Relaxed point defects in Zr3NbMoMnGe3 (Imm2)

Each is one defect in a periodic cell, named by the atoms that it adds and removes. Nearby atoms may have rearranged, and its site needn't be the most stable one. Unless it was free, the lattice is the bulk crystal's, which may come from another functional.

One Zr vacancy (Ge18Mn6Mo6Nb6Zr17, net moment 0.2 μB), relaxed in r2SCAN:
53
Lattice="-5.6842 7.2855 -5.8429 -5.6842 7.2855 5.8429 0 14.571 -23.3715" pbc="T T T"
Ge -5.684 19.933 -25.31
Zr -3.778 19.283 -23.382
Zr -5.684 17.068 -21.407
Ge -5.684 19.862 -21.435
Mo -7.591 21.854 -21.444
Zr -9.48 26.662 -21.409
Nb -5.684 21.854 -19.564
Ge -3.785 16.512 -19.476
Zr -3.79 19.326 -19.453
Mo -1.906 14.572 -19.403
Nb -3.802 14.576 -17.519
Zr -5.684 17.17 -17.533
Ge -5.684 20.01 -17.523
Mn -7.583 21.852 -17.472
Ge -9.482 23.71 -17.505
Ge -3.789 12.573 -15.584
Mo -5.684 14.58 -15.585
Ge -3.782 16.586 -15.581
Zr -7.572 19.377 -15.567
Mn -9.48 21.823 -15.507
Nb -3.795 14.576 -13.699
Ge -9.532 19.908 -13.683
Zr -1.894 12.04 -13.611
Zr -5.684 17.125 -13.601
Zr -3.788 9.883 -11.687
Ge -7.571 16.424 -11.663
Zr -7.59 19.283 -11.696
Ge -3.812 12.713 -11.646
Mn -5.684 14.542 -11.563
Ge -1.903 9.3 -9.738
Mn -7.573 14.538 -9.664
Zr -9.477 17.06 -9.728
Nb -1.889 7.29 -7.856
Ge -7.52 12.623 -7.84
Ge -7.583 16.512 -7.79
Zr -3.771 9.82 -7.74
Mo -5.684 14.572 -7.736
Ge -1.873 5.428 -5.803
Mn -3.785 7.281 -5.787
Ge -5.684 9.138 -5.833
Zr -5.684 11.98 -5.84
Nb -7.566 14.576 -5.833
Zr -7.576 9.774 -3.885
Ge -7.58 12.573 -3.898
Mo -9.461 14.568 -3.916
Mn -5.684 7.295 -3.827
Zr -1.913 2.534 -1.898
Mo -3.778 7.287 -1.874
Ge -5.684 9.222 -1.939
Zr -5.684 12.028 -1.926
Nb -5.684 7.288 0.023
Zr -7.581 9.883 -0.002
Ge -5.684 9.318 1.951

One Nb vacancy (Ge18Mn6Mo6Nb5Zr18, net moment 0.8 μB), relaxed in r2SCAN:
53
Lattice="-5.6842 7.2855 -5.8429 -5.6842 7.2855 5.8429 0 14.571 -23.3715" pbc="T T T"
Ge -5.684 19.917 -25.301
Zr -3.825 19.246 -23.338
Zr -5.684 17.045 -21.367
Ge -5.684 19.895 -21.351
Zr -9.476 26.65 -21.416
Mo -7.485 21.857 -21.253
Mo -1.84 14.571 -19.438
Ge -3.76 16.48 -19.44
Zr -3.782 19.285 -19.424
Mn -7.492 21.857 -17.671
Zr -5.684 17.1 -17.509
Ge -5.684 19.952 -17.514
Ge -9.48 23.691 -17.498
Nb -3.615 14.571 -17.428
Mo -5.684 14.571 -15.664
Ge -3.769 12.575 -15.562
Ge -3.769 16.567 -15.562
Zr -7.576 19.365 -15.573
Mn -9.444 21.857 -15.505
Nb -3.867 14.571 -13.716
Zr -1.903 12 -13.581
Zr -5.684 17.122 -13.597
Ge -9.445 19.948 -13.597
Zr -3.825 9.896 -11.652
Ge -3.796 12.737 -11.655
Ge -7.572 16.405 -11.655
Zr -7.544 19.246 -11.652
Mn -5.684 14.571 -11.574
Ge -1.915 9.281 -9.719
Zr -5.684 12.097 -9.682
Mn -7.608 14.571 -9.662
Zr -9.476 17.063 -9.73
Nb -1.818 7.286 -7.873
Ge -7.608 12.662 -7.754
Ge -7.608 16.48 -7.754
Zr -3.782 9.857 -7.738
Mo -5.684 14.571 -7.652
Mn -3.877 7.286 -5.985
Ge -1.888 5.451 -5.813
Ge -5.684 9.19 -5.829
Zr -5.684 12.042 -5.823
Nb -7.753 14.571 -5.742
Mn -5.684 7.286 -3.906
Zr -7.576 9.777 -3.887
Ge -7.599 12.575 -3.876
Mo -9.568 14.571 -3.725
Zr -1.903 2.571 -1.895
Mo -3.845 7.286 -1.91
Ge -5.684 9.225 -1.93
Zr -5.684 12.02 -1.912
Zr -7.544 9.896 0.034
Nb -5.684 7.286 0.065
Ge -5.684 9.247 2.02

One Mo vacancy (Ge18Mn6Mo5Nb6Zr18, net moment 1.6 μB), relaxed in r2SCAN:
53
Lattice="-5.6842 7.2855 -5.8429 -5.6842 7.2855 5.8429 0 14.571 -23.3715" pbc="T T T"
Ge -5.684 19.926 -25.321
Zr -3.797 19.25 -23.383
Mo -7.616 21.857 -21.487
Zr -5.684 17.107 -21.43
Ge -5.684 19.866 -21.438
Zr -9.464 26.656 -21.407
Ge -3.794 16.499 -19.467
Zr -3.783 19.327 -19.464
Mo -1.899 14.571 -19.418
Nb -3.837 14.571 -17.554
Zr -5.684 17.16 -17.553
Ge -5.684 20.01 -17.521
Ge -9.479 23.691 -17.515
Mn -7.597 21.857 -17.444
Ge -3.802 12.57 -15.6
Mo -5.684 14.571 -15.628
Ge -3.802 16.572 -15.6
Zr -7.589 19.37 -15.564
Mn -9.587 21.857 -15.413
Nb -3.793 14.571 -13.719
Zr -1.902 12.042 -13.621
Zr -5.684 17.115 -13.595
Ge -9.478 19.929 -13.624
Zr -3.797 9.892 -11.697
Ge -3.795 12.736 -11.672
Ge -7.574 16.406 -11.672
Zr -7.572 19.25 -11.697
Mn -5.684 14.571 -11.596
Ge -1.882 9.286 -9.757
Zr -5.684 12.035 -9.744
Zr -9.464 17.057 -9.721
Mn -7.465 14.571 -9.57
Nb -1.891 7.286 -7.876
Zr -3.783 9.815 -7.778
Ge -7.574 12.644 -7.781
Ge -7.574 16.499 -7.781
Zr -5.684 11.982 -5.868
Nb -7.531 14.571 -5.868
Ge -1.89 5.451 -5.829
Mn -3.772 7.286 -5.759
Ge -5.684 9.132 -5.835
Mo -9.436 14.571 -3.959
Zr -7.589 9.772 -3.878
Ge -7.566 12.57 -3.915
Mn -5.684 7.286 -3.837
Zr -1.902 2.529 -1.936
Mo -3.785 7.286 -1.89
Ge -5.684 9.217 -1.95
Zr -5.684 12.027 -1.91
Nb -5.684 7.286 0.025
Zr -7.572 9.892 -0.011
Ge -5.684 9.276 1.933
Nb -5.684 7.286 3.804

One Mn vacancy (Ge18Mn5Mo6Nb6Zr18, net moment 4.2 μB), relaxed in r2SCAN:
53
Lattice="-5.6842 7.2855 -5.8429 -5.6842 7.2855 5.8429 0 14.571 -23.3715" pbc="T T T"
Ge -5.684 19.944 -25.321
Zr -3.78 19.297 -23.373
Zr -5.684 17.091 -21.434
Ge -5.684 19.872 -21.425
Mo -7.607 21.857 -21.397
Zr -9.468 26.653 -21.415
Mo -1.93 14.571 -19.45
Ge -3.804 16.498 -19.485
Zr -3.798 19.298 -19.442
Nb -3.809 14.571 -17.511
Zr -5.684 17.164 -17.53
Ge -5.684 20.004 -17.511
Mn -7.598 21.857 -17.461
Ge -9.48 23.738 -17.528
Ge -3.793 12.575 -15.568
Ge -3.793 16.567 -15.568
Zr -7.585 19.367 -15.572
Mn -9.593 21.857 -15.645
Mo -5.684 14.571 -15.543
Nb -3.843 14.571 -13.662
Zr -1.886 12.013 -13.599
Zr -5.684 17.145 -13.597
Ge -9.488 19.929 -13.643
Zr -3.78 9.845 -11.688
Ge -3.795 12.689 -11.686
Ge -7.573 16.453 -11.686
Zr -7.589 19.297 -11.688
Mn -7.459 14.571 -9.802
Ge -1.891 9.282 -9.725
Zr -5.684 12.051 -9.748
Zr -9.468 17.06 -9.729
Nb -1.842 7.286 -7.819
Zr -3.798 9.844 -7.756
Ge -7.565 12.644 -7.8
Ge -7.565 16.498 -7.8
Mo -5.684 14.571 -7.743
Ge -1.889 5.404 -5.843
Mn -3.77 7.286 -5.775
Ge -5.684 9.138 -5.825
Zr -5.684 11.978 -5.844
Nb -7.559 14.571 -5.826
Zr -7.585 9.775 -3.887
Ge -7.575 12.575 -3.882
Mo -9.446 14.571 -3.869
Mn -5.684 7.286 -3.843
Zr -1.886 2.558 -1.914
Mo -3.754 7.286 -1.922
Ge -5.684 9.198 -1.95
Zr -5.684 11.997 -1.911
Nb -5.684 7.286 0.008
Zr -7.589 9.845 -0.002
Ge -5.684 9.27 1.946
Nb -5.684 7.286 3.824

One Ge vacancy (Ge17Mn6Mo6Nb6Zr18, net moment 0.1 μB), relaxed in r2SCAN:
53
Lattice="-5.6842 7.2855 -5.8429 -5.6842 7.2855 5.8429 0 14.571 -23.3715" pbc="T T T"
Ge -5.684 19.926 -25.308
Zr -3.804 19.276 -23.342
Zr -5.684 17.078 -21.379
Ge -5.684 19.894 -21.365
Mo -7.526 21.874 -21.354
Zr -9.456 26.64 -21.387
Mo -1.879 14.577 -19.443
Ge -3.779 16.51 -19.447
Zr -3.79 19.319 -19.399
Nb -3.731 14.575 -17.476
Zr -5.684 17.161 -17.504
Ge -5.684 20.02 -17.47
Ge -9.461 23.726 -17.488
Mn -7.624 21.843 -17.398
Ge -3.772 12.588 -15.557
Mo -5.684 14.571 -15.591
Ge -3.783 16.569 -15.562
Zr -7.597 19.354 -15.544
Mn -9.523 21.863 -15.488
Nb -3.783 14.578 -13.678
Zr -1.895 12.034 -13.556
Zr -5.684 17.114 -13.584
Ge -9.471 19.938 -13.594
Zr -3.81 9.872 -11.665
Zr -7.565 19.276 -11.656
Ge -3.809 12.709 -11.646
Mn -5.684 14.579 -11.622
Ge -7.592 16.44 -11.645
Ge -1.901 9.283 -9.719
Zr -5.684 12.09 -9.683
Zr -9.45 17.076 -9.705
Mn -7.53 14.577 -9.645
Nb -1.902 7.292 -7.835
Ge -7.582 12.653 -7.751
Ge -7.59 16.51 -7.761
Zr -3.76 9.846 -7.75
Mo -5.684 14.579 -7.648
Ge -1.876 5.424 -5.803
Zr -5.684 11.987 -5.811
Nb -7.638 14.575 -5.79
Mn -3.745 7.272 -5.712
Mn -5.684 7.301 -3.874
Zr -7.603 9.791 -3.862
Ge -7.597 12.588 -3.871
Mo -9.527 14.588 -3.826
Ge -5.684 9.221 -1.974
Zr -1.924 2.561 -1.907
Mo -3.806 7.292 -1.914
Zr -5.684 12.03 -1.92
Nb -5.684 7.297 0.02
Zr -7.559 9.872 0.021
Ge -5.684 9.3 2.003
Nb -5.684 7.38 3.979
